Relaxed structures: Al0.4375Ga0.5625P/GaP on GaP(110)

Each layer is strained to the substrate's lattice, and an alloy is one quasirandom cell.

A superlattice of the two layers (Al14Ga50P64), relaxed in r2SCAN:
128
Lattice="7.6863 0 0 0 10.87 0 0 0 30.8072" pbc="T T T"
Al 3.845 -0.001 0.968
Al 7.685 -0.001 0.968
P 1.922 4.073 0.969
P 5.766 4.073 0.97
Al 0.001 5.435 0.969
Ga 3.845 5.433 0.969
P 1.922 9.509 0.969
P 5.765 9.507 0.968
P 0 1.357 2.898
P 3.843 1.355 2.899
Al 1.923 2.718 2.9
Ga 5.763 2.719 2.901
P 0 6.789 2.9
P 3.843 6.79 2.9
Al 5.765 8.149 2.898
Al 1.922 8.151 2.898
Ga 3.846 0.005 4.83
Ga 7.684 0.004 4.83
P 1.922 4.075 4.827
P 5.764 4.074 4.827
Ga 3.845 5.433 4.829
Ga 7.685 5.432 4.83
P 1.923 9.512 4.824
P 5.764 9.509 4.825
Ga 5.763 8.151 6.75
P 0 1.36 6.756
P 3.843 1.358 6.755
Ga 1.923 2.72 6.75
Ga 5.763 2.719 6.751
P 0 6.792 6.754
P 3.842 6.792 6.753
Al 1.92 8.156 6.751
Al 3.845 0 8.683
Al 7.684 0 8.683
P 1.921 4.073 8.681
P 5.766 4.072 8.681
Al 0 5.435 8.682
Ga 3.846 5.432 8.68
P 1.921 9.509 8.683
P 5.764 9.507 8.681
P 3.844 1.357 10.613
P 7.685 1.359 10.611
Al 1.923 2.719 10.613
Ga 5.763 2.72 10.613
P 0 6.789 10.614
P 3.843 6.79 10.613
Al 5.765 8.149 10.612
Al 1.922 8.152 10.613
Ga 3.846 0.005 12.544
Ga 7.684 0.005 12.543
P 1.922 4.075 12.541
P 5.764 4.073 12.54
Ga 3.845 5.434 12.542
Ga 7.684 5.433 12.545
P 1.922 9.513 12.539
P 5.764 9.51 12.54
P 0 1.36 14.467
P 3.843 1.36 14.468
Ga 1.922 2.719 14.466
Ga 5.764 2.718 14.465
P 0 6.794 14.467
P 3.843 6.794 14.465
Al 1.921 8.156 14.465
Ga 5.764 8.152 14.465
Ga -0.001 0.002 16.391
Ga 3.844 0.002 16.392
P 1.922 4.076 16.389
P 5.765 4.075 16.389
Ga 3.844 5.435 16.39
Ga 7.685 5.435 16.39
P 1.922 9.512 16.391
P 5.765 9.512 16.389
P -0.001 1.36 18.313
P 3.844 1.36 18.313
Ga 1.922 2.719 18.313
Ga 5.765 2.719 18.313
P 0 6.794 18.313
P 3.843 6.795 18.312
Ga 1.922 8.155 18.315
Ga 5.765 8.154 18.313
Ga 0 0.001 20.236
Ga 3.843 0.001 20.236
P 1.922 4.077 20.235
P 5.765 4.077 20.236
Ga 0 5.436 20.236
Ga 3.843 5.437 20.236
P 1.922 9.512 20.237
P 5.765 9.512 20.236
P 0 1.36 22.158
P 3.843 1.36 22.158
Ga 1.922 2.719 22.158
Ga 5.765 2.719 22.158
P 0 6.794 22.158
P 3.843 6.794 22.159
Ga 1.922 8.153 22.159
Ga 5.765 8.154 22.158
Ga 0 0.001 24.081
Ga 3.843 0.001 24.081
P 1.922 4.077 24.081
P 5.765 4.077 24.082
Ga 0 5.436 24.081
Ga 3.843 5.436 24.081
P 1.922 9.512 24.081
P 5.765 9.512 24.081
P 0 1.359 26.003
P 3.843 1.359 26.003
Ga 1.922 2.718 26.004
Ga 5.765 2.718 26.005
P 0 6.794 26.002
P 3.843 6.794 26.004
Ga 1.921 8.153 26.003
Ga 5.765 8.153 26.003
Ga 0 0.001 27.926
Ga 3.843 0.001 27.925
P 1.922 4.077 27.925
P 5.765 4.078 27.927
Ga 0 5.436 27.924
Ga 3.843 5.435 27.926
P 1.922 9.512 27.925
P 5.764 9.512 27.925
P 3.843 1.358 29.849
Ga 1.923 2.72 29.847
Ga 5.763 2.72 29.848
P -0.001 6.792 29.849
Ga 1.922 8.152 29.847
Ga 5.764 8.152 29.845
P 0 1.36 29.851
P 3.844 6.792 29.85
